Relaxed structures from a DFT study of these cases:
- tetrakis(dimethylamido)hafnium adsorbed on a full inhibitor layer of butanethiol (bound by BuSH → C4H9S* + ½ H2; 5.4 per nm²) on bare Pt(111)
- the reaction Hf(NMe2)4 → C8H23HfN4* + H* (by C-H scission; Hf(NMe2)4 = tetrakis(dimethylamido)hafnium) at a full inhibitor layer of butanethiol (bound by BuSH → C4H9S* + ½ H2; 5.4 per nm²) on bare Pt(111)
- the reaction [C4H9S]* + Hf(NMe2)4 → NMe2* + [C4H9S]Hf(NMe2)3 (Hf(NMe2)4 = tetrakis(dimethylamido)hafnium) at a full inhibitor layer of butanethiol (bound by BuSH → C4H9S* + ½ H2; 5.4 per nm²) on bare Pt(111)
- the reaction Hf(NMe2)4 → Hf(NMe2)3* + NMe2* (Hf(NMe2)4 = tetrakis(dimethylamido)hafnium) at a full inhibitor layer of butanethiol (bound by BuSH → C4H9S* + ½ H2; 5.4 per nm²) on bare Pt(111)
- tetrakis(dimethylamido)hafnium adsorbed on a full inhibitor layer of butanethiol (bound by BuSH → C4H9S* + ½ H2; 5.4 per nm²), less one molecule per cell, on bare Pt(111)
- the reaction Hf(NMe2)4 → C8H23HfN4* + H* (by C-H scission; Hf(NMe2)4 = tetrakis(dimethylamido)hafnium) at a full inhibitor layer of butanethiol (bound by BuSH → C4H9S* + ½ H2; 5.4 per nm²), less one molecule per cell, on bare Pt(111)
- the reaction Hf(NMe2)4 → Hf(NMe2)3* + NMe2* (Hf(NMe2)4 = tetrakis(dimethylamido)hafnium) at a full inhibitor layer of butanethiol (bound by BuSH → C4H9S* + ½ H2; 5.4 per nm²), less one molecule per cell, on bare Pt(111)
- the reaction [C4H9S]* + Hf(NMe2)4 → NMe2* + [C4H9S]Hf(NMe2)3 (Hf(NMe2)4 = tetrakis(dimethylamido)hafnium) at a full inhibitor layer of butanethiol (bound by BuSH → C4H9S* + ½ H2; 5.4 per nm²), less one molecule per cell, on bare Pt(111)

They can include metastable forms and reference structures, such as a clean host or a free molecule. Learned potentials proposed many of the starting structures, and made any amorphous part.

A slab (C44H105HfN4Pt100S9), relaxed in r2SCAN+rVV10 with the first 50 atoms held:
263
Lattice="13.878 0 0 -6.939 12.0187 0 0 0 35" pbc="T T F"
Pt 0 1.602 6
Pt 2.776 1.602 6
Pt 5.551 1.602 6
Pt 8.327 1.602 6
Pt 11.102 1.602 6
Pt -1.388 4.006 6
Pt 1.388 4.006 6
Pt 4.163 4.006 6
Pt 6.939 4.006 6
Pt 9.715 4.006 6
Pt -2.776 6.41 6
Pt 0 6.41 6
Pt 2.776 6.41 6
Pt 5.551 6.41 6
Pt 8.327 6.41 6
Pt -4.163 8.814 6
Pt -1.388 8.814 6
Pt 1.388 8.814 6
Pt 4.163 8.814 6
Pt 6.939 8.814 6
Pt -5.551 11.217 6
Pt -2.776 11.217 6
Pt 0 11.217 6
Pt 2.776 11.217 6
Pt 5.551 11.217 6
Pt 1.388 0.801 8.266
Pt 4.163 0.801 8.266
Pt 6.939 0.801 8.266
Pt 9.715 0.801 8.266
Pt 12.49 0.801 8.266
Pt 0 3.205 8.266
Pt 2.776 3.205 8.266
Pt 5.551 3.205 8.266
Pt 8.327 3.205 8.266
Pt 11.102 3.205 8.266
Pt -1.388 5.609 8.266
Pt 1.388 5.609 8.266
Pt 4.163 5.609 8.266
Pt 6.939 5.609 8.266
Pt 9.715 5.609 8.266
Pt -2.776 8.012 8.266
Pt 0 8.012 8.266
Pt 2.776 8.012 8.266
Pt 5.551 8.012 8.266
Pt 8.327 8.012 8.266
Pt -4.163 10.416 8.266
Pt -1.388 10.416 8.266
Pt 1.388 10.416 8.266
Pt 4.163 10.416 8.266
Pt 6.939 10.416 8.266
Pt 4.172 2.375 10.47
Pt 7.019 2.398 10.542
Pt 9.781 2.414 10.538
Pt -2.745 4.816 10.486
Pt 0.042 4.794 10.455
Pt 2.809 4.802 10.507
Pt 5.609 4.804 10.488
Pt 8.364 4.781 10.518
Pt -4.158 7.237 10.494
Pt 1.448 7.193 10.462
Pt 6.933 7.23 10.5
Pt -0.006 9.579 10.5
Pt 2.822 9.612 10.535
Pt -1.405 11.968 10.504
Pt 1.364 11.97 10.524
Pt 4.181 12.001 10.527
Pt -1.341 2.332 10.554
Pt 1.413 2.41 10.619
Pt -1.422 7.249 10.585
Pt -2.815 9.625 10.622
Pt 5.537 9.616 10.56
Pt -5.55 9.651 10.593
Pt -6.885 11.981 10.56
Pt -4.193 11.997 10.559
Pt 4.206 7.191 10.68
Pt 5.621 1.565 12.683
Pt -1.264 4.009 12.671
Pt 4.247 3.974 12.684
Pt 0.072 6.389 12.697
Pt 8.359 6.394 12.673
Pt 1.446 8.705 12.697
Pt 2.856 1.615 12.836
Pt 8.376 1.552 12.781
Pt 6.988 8.807 12.77
Pt 2.765 11.065 12.822
Pt 5.572 11.124 12.8
Pt -2.858 11.164 12.831
Pt 0.07 11.172 12.847
Pt 0.156 1.524 12.886
Pt 11.259 1.654 12.85
Pt 1.441 3.919 12.89
Pt 7.021 3.902 12.888
Pt 9.807 3.962 12.86
Pt -2.632 6.381 12.864
Pt 2.891 6.38 12.896
Pt -1.325 8.748 12.929
Pt -4.107 8.751 12.899
Pt 5.631 6.373 12.954
Pt 4.223 8.755 13.051
S 9.871 0.754 14.462
S 6.781 12.007 14.494
S 3.365 0.365 14.65
S 1.719 5.414 14.611
S 6.078 4.908 14.693
S 10.457 5.233 14.673
S -0.759 10.09 14.7
Pt -5.816 10.219 14.879
S -4.746 8.257 15.029
H 0.954 8.419 15.092
H 5.682 0.798 15.249
H -1.69 3.633 15.304
S 3.861 8.883 15.291
H 3.293 3.755 15.386
H 9.057 2.726 15.548
H 7.85 1.432 15.618
H -1.221 5.307 15.629
C 4.72 1.028 15.715
H 4.606 2.116 15.742
C -2.041 4.586 15.711
H 8.289 5.194 15.679
H 5.713 7.439 15.667
C 0.587 9.287 15.651
H 1.404 10.006 15.71
H 12.316 1.435 15.76
C 8.903 1.671 15.788
C 2.837 4.632 15.848
H 6.187 9.12 15.826
C 7.269 5.307 16.042
H -2.663 7.647 15.98
C 13.139 0.78 16.05
H 3.618 5.365 16.059
C 5.409 8.393 16.096
H -2.964 9.382 16.22
H 0.124 1.395 16.334
H 7.127 6.355 16.311
C -3.413 8.39 16.268
H -5.392 10.662 16.33
H 1.191 3.633 16.792
H -0.746 8.174 16.912
H 4.868 11.351 16.908
H 7.247 3.359 16.959
C 0.09 8.872 17.024
H -2.125 11.354 17.032
C 4.599 0.408 17.102
C 2.018 4.295 17.076
C -2.557 4.466 17.136
H 6.572 10.988 17.107
H 2.745 11.19 17.112
C 5.84 11.802 17.135
C 9.355 1.301 17.184
H 10.509 3.732 17.169
C 6.959 4.384 17.212
H 1.565 7.353 17.239
H 10.432 1.468 17.284
H 1.066 11.649 17.255
H 5.876 4.349 17.38
H -3 5.422 17.44
H 3.561 0.488 17.453
H 1.56 5.21 17.47
H 9.305 7.118 17.534
C -4.034 8.07 17.616
C 5.259 8.303 17.608
H -0.301 9.741 17.571
C 2.073 11.897 17.61
H 6.556 1.051 17.725
H 5.08 6.173 17.699
H 3.549 7.012 17.669
H 3.199 2.665 17.814
H -1 3.142 17.801
C 1.199 8.203 17.823
H -4.793 8.827 17.85
H 8.876 2.008 17.879
H 2.051 8.888 17.908
H 4.726 9.186 17.979
C 5.534 1.06 18.115
C -1.473 4.073 18.132
H -0.683 4.831 18.122
C 4.554 7.046 18.095
H 6.267 8.348 18.051
H 5.269 2.116 18.226
C 2.852 3.639 18.168
H 3.749 4.242 18.347
H 8.736 4.789 18.362
C 12.796 0.394 18.534
C 7.65 4.822 18.501
H -2.236 7.267 18.486
H 12.001 1.138 18.645
H -0.14 0.945 18.665
H 7.401 5.873 18.698
C -3.032 7.967 18.759
H -2.537 8.934 18.916
H -0.05 7.002 19.133
C 2.133 11.734 19.123
C 0.75 7.744 19.203
H 1.196 2.846 19.321
H 1.987 10.695 19.43
H -1.088 11.358 19.399
H 10.034 0.05 19.516
H 1.949 0.082 19.463
C 5.491 0.371 19.472
H 7.49 2.914 19.523
C 2.08 3.475 19.467
C -2.017 3.906 19.544
H 4.821 10.775 19.518
H 8.297 0.318 19.604
H 11.059 3.162 19.571
C 4.484 6.954 19.612
H 6.578 10.662 19.58
C 5.737 11.359 19.627
C 7.254 3.967 19.698
H 1.731 4.443 19.841
H 1.573 7.293 19.763
H 0.365 8.584 19.791
H -4.403 10.363 19.815
H 4.466 0.333 19.856
H 6.178 4.034 19.887
H -2.43 4.848 19.917
H 3.931 6.071 19.944
H 9.706 6.511 19.874
H 5.487 6.898 20.047
C -3.712 7.49 20.033
H 3.991 7.835 20.036
H 6.108 0.888 20.212
H 2.699 3.017 20.242
H -1.237 3.585 20.24
C -4.781 11.311 20.178
H -4.521 8.166 20.33
H 7.776 4.278 20.606
H 5.724 11.81 20.623
H -3.02 7.403 20.873
H 0.718 1.172 21.166
H -2.356 9.965 21.16
H 6.176 8.732 21.292
H 7.631 6.649 21.431
N -5.017 11.481 21.478
H -1.361 8.672 21.842
C 1.463 0.793 21.873
H 2.301 1.497 21.89
C -1.881 9.612 22.08
C 6.511 8.924 22.318
C 7.928 6.978 22.436
H -1.115 10.351 22.357
H 6.475 10.016 22.462
H 8.947 6.633 22.615
N 7.852 8.413 22.566
H 1.018 0.757 22.868
H 5.776 8.484 23.007
Hf -4.802 9.956 22.96
N -2.856 9.434 23.14
H 7.261 6.478 23.152
H -1.753 8.006 24.241
C -2.24 8.983 24.371
H -3.686 11.925 24.613
H -1.47 9.688 24.721
N -5.406 10.713 24.732
H -2.986 8.881 25.164
H 6.725 9.644 25.157
C -4.533 11.733 25.284
H 1.879 0.669 25.427
C 7.352 10.42 25.596
H 6.728 11.311 25.763
H -4.117 11.434 26.257
H 7.685 10.068 26.584

A slab (C44H105HfN4Pt100S9), relaxed in r2SCAN+rVV10 with the first 50 atoms held:
263
Lattice="13.878 0 0 -6.939 12.0187 0 0 0 35" pbc="T T F"
Pt 0 1.602 6
Pt 2.776 1.602 6
Pt 5.551 1.602 6
Pt 8.327 1.602 6
Pt 11.102 1.602 6
Pt -1.388 4.006 6
Pt 1.388 4.006 6
Pt 4.163 4.006 6
Pt 6.939 4.006 6
Pt 9.715 4.006 6
Pt -2.776 6.41 6
Pt 0 6.41 6
Pt 2.776 6.41 6
Pt 5.551 6.41 6
Pt 8.327 6.41 6
Pt -4.163 8.814 6
Pt -1.388 8.814 6
Pt 1.388 8.814 6
Pt 4.163 8.814 6
Pt 6.939 8.814 6
Pt -5.551 11.217 6
Pt -2.776 11.217 6
Pt 0 11.217 6
Pt 2.776 11.217 6
Pt 5.551 11.217 6
Pt 1.388 0.801 8.266
Pt 4.163 0.801 8.266
Pt 6.939 0.801 8.266
Pt 9.715 0.801 8.266
Pt 12.49 0.801 8.266
Pt 0 3.205 8.266
Pt 2.776 3.205 8.266
Pt 5.551 3.205 8.266
Pt 8.327 3.205 8.266
Pt 11.102 3.205 8.266
Pt -1.388 5.609 8.266
Pt 1.388 5.609 8.266
Pt 4.163 5.609 8.266
Pt 6.939 5.609 8.266
Pt 9.715 5.609 8.266
Pt -2.776 8.012 8.266
Pt 0 8.012 8.266
Pt 2.776 8.012 8.266
Pt 5.551 8.012 8.266
Pt 8.327 8.012 8.266
Pt -4.163 10.416 8.266
Pt -1.388 10.416 8.266
Pt 1.388 10.416 8.266
Pt 4.163 10.416 8.266
Pt 6.939 10.416 8.266
Pt 0.056 4.8 10.446
Pt -1.313 2.359 10.465
Pt 4.157 2.359 10.499
Pt 9.739 2.431 10.526
Pt -2.77 4.816 10.478
Pt 2.82 4.815 10.511
Pt 5.592 4.805 10.493
Pt 8.334 4.788 10.53
Pt -4.168 7.226 10.507
Pt 1.456 7.203 10.465
Pt 6.918 7.245 10.534
Pt 0.008 9.578 10.489
Pt 5.546 9.608 10.539
Pt -6.872 11.982 10.547
Pt -1.4 11.967 10.523
Pt 1.359 11.997 10.543
Pt 4.17 11.999 10.486
Pt 1.426 2.421 10.611
Pt 6.989 2.394 10.588
Pt -1.424 7.221 10.576
Pt -5.535 9.645 10.604
Pt -2.795 9.603 10.571
Pt 2.82 9.65 10.582
Pt -4.191 11.992 10.552
Pt 4.191 7.213 10.708
Pt -1.295 3.991 12.622
Pt 11.198 1.622 12.683
Pt 4.218 3.95 12.693
Pt 0.082 6.365 12.684
Pt 8.355 6.386 12.699
Pt 1.456 8.718 12.698
Pt 5.535 11.165 12.719
Pt 5.573 1.535 12.754
Pt 0.088 1.594 12.837
Pt 6.956 8.8 12.807
Pt -2.83 11.133 12.794
Pt 0.066 11.141 12.846
Pt 2.824 1.563 12.89
Pt 8.345 1.608 12.86
Pt 1.456 3.913 12.9
Pt 6.966 3.909 12.899
Pt 9.789 3.96 12.882
Pt -2.637 6.334 12.9
Pt 2.879 6.388 12.936
Pt -4.072 8.694 12.875
Pt -1.316 8.699 12.87
Pt 2.764 11.15 12.908
Pt 5.609 6.372 12.972
Pt 4.202 8.764 13.065
S 13.618 0.05 14.429
H 6.961 9.282 14.522
S 3.019 0.022 14.576
S 9.448 0.675 14.628
S 1.726 5.385 14.642
S 6.077 4.956 14.709
S 10.542 5.148 14.74
S -0.723 9.933 14.686
Pt -5.681 10.413 14.781
H -1.634 3.44 14.96
S -4.557 8.453 15.114
H 0.402 7.899 15.282
S 4.057 9.288 15.271
H 7.165 0.63 15.379
H 3.621 4.064 15.373
H -1.038 5.036 15.431
H 1.52 9.256 15.363
C -1.875 4.34 15.537
C 0.511 8.929 15.629
H 12.053 1.278 15.727
H 8.275 4.853 15.654
H 5.954 7.87 15.745
H 4.438 1.513 15.769
C 8.098 0.345 15.862
C 2.888 4.69 15.883
H -1.912 11.858 15.853
C 12.695 0.425 15.958
C 4.146 0.477 15.964
C 7.357 5.352 15.962
H 7.548 6.428 15.972
H 1.167 11.289 16.031
H 5.125 11.558 16.106
H -2.513 7.871 16.176
H -2.749 9.625 16.243
H 3.406 5.562 16.29
C 5.081 8.194 16.313
C -3.246 8.663 16.36
H 1.844 2.951 16.522
H 4.506 7.302 16.589
H 0.322 1.599 16.942
H 8.609 2.139 16.94
C 2.136 3.915 16.95
C -2.118 4.005 16.997
C -0.239 0.674 17.118
H 10.849 3.401 17.104
C 0.294 9.01 17.131
H -6.437 11.883 17.145
C 8.336 1.098 17.157
H 6.533 3.781 17.172
H 1.205 4.436 17.216
H 6.197 9.768 17.225
C 3.504 0.286 17.325
H -1.285 3.365 17.318
C 6.865 4.821 17.299
H -0.681 8.592 17.396
H -3.92 11.321 17.361
H 10.346 0.443 17.522
H 2.708 1.021 17.479
H 1.388 7.204 17.536
C 5.488 8.993 17.543
H 0.283 10.055 17.469
H 5.986 5.386 17.63
H -3.025 5.848 17.625
H 2.368 8.653 17.553
H 7.38 1.14 17.698
H -1.273 5.829 17.724
H 9.412 7.559 17.729
C -3.918 8.509 17.716
H -4.682 9.29 17.829
H 3.985 3.382 17.918
C -2.171 5.223 17.907
C 1.398 8.251 17.865
H 4.61 9.518 17.944
C 9.386 0.444 18.044
H 8.787 4.235 18.053
C 2.986 3.726 18.209
H 2.183 11.407 18.184
H 7.014 7.664 18.263
H -1.624 11.651 18.277
C 4.532 0.383 18.449
H 5.031 1.358 18.41
H 12.144 1.512 18.434
C 7.947 4.862 18.371
C 12.926 0.747 18.463
H 3.501 5.83 18.454
H 8.346 5.878 18.458
C 6.119 8.162 18.653
H 5.479 11.814 18.651
H 2.554 2.932 18.827
H -2.193 7.779 18.775
C -2.963 8.546 18.902
H -2.434 9.505 18.925
C 3.097 4.999 19.038
H 5.427 7.367 18.957
H 9.799 2.176 19.284
C 9.516 1.125 19.398
C -2.252 4.852 19.381
H 2.114 5.308 19.404
C 1.254 8.33 19.378
H 0.484 2.031 19.459
H 0.816 0.308 19.636
C 0.015 1.052 19.598
H 6.993 3.398 19.645
H 10.701 4.31 19.599
H 7.184 9.807 19.576
H -1.417 4.204 19.665
C 7.426 4.4 19.722
H 0.312 7.883 19.71
H 1.26 9.372 19.711
C 3.908 0.18 19.822
H 8.561 1.101 19.933
H 3.751 4.858 19.902
H 2.069 7.813 19.89
C 6.484 9.016 19.86
H -3.559 11.244 19.876
H 10.267 0.644 20.027
H -2.226 5.733 20.026
H 3.19 0.97 20.051
H 6.639 5.072 20.078
H -4.207 7.346 20.208
C -3.701 8.316 20.213
H 5.596 9.501 20.276
H -4.466 9.079 20.371
H 8.213 4.372 20.479
H 4.669 0.188 20.609
H -0.488 1.057 20.569
H 6.949 8.427 20.654
H -3.022 8.334 21.069
H -0.927 9.629 21.173
H -0.097 11.174 21.394
H 5.17 3.888 21.561
H 7.299 2.28 21.738
H 3.615 2.861 21.788
C 4.677 3.001 21.941
C -0.449 10.281 21.917
H -5.565 11.58 21.874
H 0.432 9.747 22.301
H -4.256 10.463 22.278
N 5.372 2.059 22.58
C 6.808 2.289 22.714
C -4.95 11.193 22.698
N -1.363 10.641 22.977
H -2.334 8.757 23.116
H 1.176 1.68 23.183
H 7.002 3.258 23.19
H 7.261 1.51 23.336
N 2.71 0.24 23.367
H -5.624 10.666 23.39
Hf 4.72 0.335 23.595
C -1.823 9.498 23.744
C 1.807 1.21 23.951
H -0.997 8.989 24.26
H 2.358 2.009 24.455
H -2.542 9.812 24.516
H 1.136 0.751 24.692
H 4.419 2.635 25.382
N 5.251 0.705 25.527
H -0.718 10.926 26.003
C 4.877 1.971 26.123
H 5.755 2.499 26.524
C -1.007 11.869 26.472
H 6.847 0.324 26.856
H 4.162 1.849 26.95
H -1.638 11.635 27.343

A slab (C36H81Pt100S9), relaxed in r2SCAN+rVV10 with the first 50 atoms held:
226
Lattice="13.878 0 0 -6.939 12.0187 0 0 0 27.5" pbc="T T F"
Pt 0 1.602 6
Pt 2.776 1.602 6
Pt 5.551 1.602 6
Pt 8.327 1.602 6
Pt 11.102 1.602 6
Pt -1.388 4.006 6
Pt 1.388 4.006 6
Pt 4.163 4.006 6
Pt 6.939 4.006 6
Pt 9.715 4.006 6
Pt -2.776 6.41 6
Pt 0 6.41 6
Pt 2.776 6.41 6
Pt 5.551 6.41 6
Pt 8.327 6.41 6
Pt -4.163 8.814 6
Pt -1.388 8.814 6
Pt 1.388 8.814 6
Pt 4.163 8.814 6
Pt 6.939 8.814 6
Pt -5.551 11.217 6
Pt -2.776 11.217 6
Pt 0 11.217 6
Pt 2.776 11.217 6
Pt 5.551 11.217 6
Pt 1.388 0.801 8.266
Pt 4.163 0.801 8.266
Pt 6.939 0.801 8.266
Pt 9.715 0.801 8.266
Pt 12.49 0.801 8.266
Pt 0 3.205 8.266
Pt 2.776 3.205 8.266
Pt 5.551 3.205 8.266
Pt 8.327 3.205 8.266
Pt 11.102 3.205 8.266
Pt -1.388 5.609 8.266
Pt 1.388 5.609 8.266
Pt 4.163 5.609 8.266
Pt 6.939 5.609 8.266
Pt 9.715 5.609 8.266
Pt -2.776 8.012 8.266
Pt 0 8.012 8.266
Pt 2.776 8.012 8.266
Pt 5.551 8.012 8.266
Pt 8.327 8.012 8.266
Pt -4.163 10.416 8.266
Pt -1.388 10.416 8.266
Pt 1.388 10.416 8.266
Pt 4.163 10.416 8.266
Pt 6.939 10.416 8.266
Pt -1.316 2.365 10.465
Pt 4.158 2.363 10.502
Pt 9.741 2.429 10.527
Pt -2.767 4.815 10.479
Pt 0.057 4.807 10.451
Pt 2.821 4.82 10.511
Pt 5.594 4.81 10.493
Pt 8.335 4.791 10.527
Pt -4.164 7.228 10.499
Pt 1.453 7.21 10.464
Pt 6.92 7.256 10.54
Pt 0.005 9.582 10.492
Pt 5.544 9.609 10.538
Pt -6.877 11.993 10.547
Pt -1.402 11.969 10.527
Pt 1.357 12 10.546
Pt 4.172 11.999 10.489
Pt 1.427 2.43 10.611
Pt 6.991 2.397 10.587
Pt -1.422 7.225 10.577
Pt -2.801 9.608 10.577
Pt -5.541 9.657 10.599
Pt 2.818 9.653 10.58
Pt -4.192 12.001 10.551
Pt 4.192 7.216 10.694
Pt -1.291 4.001 12.627
Pt 11.206 1.627 12.689
Pt 4.222 3.965 12.694
Pt 0.08 6.382 12.689
Pt 8.356 6.392 12.693
Pt 1.46 8.729 12.699
Pt 5.538 11.147 12.715
Pt 5.575 1.545 12.752
Pt 0.084 1.61 12.832
Pt 7.002 8.847 12.824
Pt -2.839 11.147 12.8
Pt 2.82 1.572 12.897
Pt 8.348 1.614 12.863
Pt 1.466 3.923 12.904
Pt 6.97 3.919 12.898
Pt 9.79 3.965 12.881
Pt -2.637 6.341 12.896
Pt 2.888 6.41 12.919
Pt -4.08 8.692 12.865
Pt -1.326 8.715 12.873
Pt 2.766 11.149 12.907
Pt 0.067 11.15 12.853
Pt 5.628 6.399 12.967
Pt 4.234 8.774 13.06
S 13.621 0.043 14.392
S 3.016 0.041 14.588
S 9.471 0.677 14.618
S 1.703 5.431 14.614
S 6.073 4.968 14.7
S 10.531 5.157 14.733
S -0.733 9.947 14.688
Pt -5.673 10.44 14.651
H -1.648 3.451 14.992
S -4.683 8.435 15.068
H 0.395 7.919 15.3
S 4.066 9.21 15.274
H 7.202 0.654 15.414
H -1.055 5.056 15.442
H 1.504 9.281 15.397
H 3.67 4.294 15.451
C -1.891 4.36 15.553
H 6.214 8.189 15.643
C 0.493 8.95 15.646
H 12.103 1.275 15.737
H 4.47 1.543 15.722
H 8.266 4.904 15.676
H -1.887 11.885 15.826
C 8.14 0.356 15.877
C 12.745 0.417 15.947
C 4.179 0.512 15.949
C 2.854 4.845 15.918
C 7.321 5.341 15.994
H 1.2 11.299 16.041
H 7.453 6.423 16.064
H 5.174 11.553 16.105
H -2.646 7.859 16.161
C 5.29 8.25 16.221
H -2.868 9.617 16.162
H 3.256 5.769 16.345
C -3.372 8.663 16.32
H 4.917 7.231 16.377
H 1.876 3.044 16.478
H 0.4 1.579 16.901
H 8.701 2.14 16.946
C 2.123 4.003 16.945
C -2.149 4.053 17.018
C -0.161 0.655 17.086
H 10.828 3.434 17.124
H 6.55 3.669 17.1
C 0.23 9.041 17.14
H -6.364 11.86 17.095
C 8.418 1.102 17.168
H 1.17 4.477 17.22
C 3.579 0.359 17.332
C 6.824 4.716 17.289
H 6.162 9.841 17.348
H -1.31 3.436 17.364
H -0.773 8.669 17.364
H -3.817 11.386 17.43
H 10.427 0.417 17.492
H 2.775 1.085 17.484
C 5.517 8.976 17.541
H 0.251 10.087 17.475
H 5.907 5.219 17.619
H -3.108 5.888 17.592
H 1.216 7.189 17.603
H 7.477 1.158 17.73
H -1.357 5.916 17.712
C -4.03 8.571 17.689
H 2.267 8.587 17.652
H 9.317 7.614 17.764
H -4.802 9.348 17.77
H 3.97 3.463 17.909
C -2.242 5.292 17.898
C 1.264 8.237 17.924
H 4.564 9.375 17.916
C 9.477 0.434 18.034
H 8.752 4.2 18.076
C 2.968 3.796 18.203
H 7.091 7.697 18.247
H 2.26 11.402 18.183
H -1.508 11.793 18.248
H 5.145 1.503 18.268
C 4.653 0.533 18.404
C 13.028 0.726 18.444
H 12.259 1.505 18.434
C 7.867 4.758 18.4
H 3.492 5.889 18.522
H 8.2 5.79 18.559
C 6.148 8.107 18.621
H 5.564 11.801 18.628
H 2.536 2.985 18.796
H 5.496 7.25 18.827
H -2.288 7.909 18.757
C -3.048 8.69 18.849
H -2.512 9.643 18.78
C 3.068 5.044 19.071
H 9.938 2.164 19.258
C 9.645 1.118 19.382
H 0.62 1.971 19.436
C -2.334 4.955 19.379
H 2.078 5.348 19.422
C 1.055 8.337 19.428
H 0.926 0.241 19.592
C 0.137 0.998 19.569
H 6.977 3.159 19.561
H 10.636 4.387 19.597
C 7.331 4.184 19.704
H -1.482 4.346 19.694
H 0.079 7.939 19.719
H 7.044 9.746 19.717
C 4.105 0.43 19.82
H 1.094 9.379 19.758
H 8.707 1.107 19.943
H 3.697 4.872 19.947
C 6.392 8.889 19.904
H 10.407 0.631 19.993
H 3.373 1.216 20.017
H -2.35 5.853 19.999
H 1.819 7.785 19.979
H -3.332 11.489 19.98
H 6.489 4.778 20.069
C -3.739 8.572 20.2
H -4.263 7.616 20.286
H 5.451 9.275 20.307
H -4.48 9.363 20.335
H -0.354 1.001 20.544
H 8.094 4.167 20.485
H 4.9 0.52 20.564
H 6.861 8.275 20.675
H -3.024 8.638 21.023
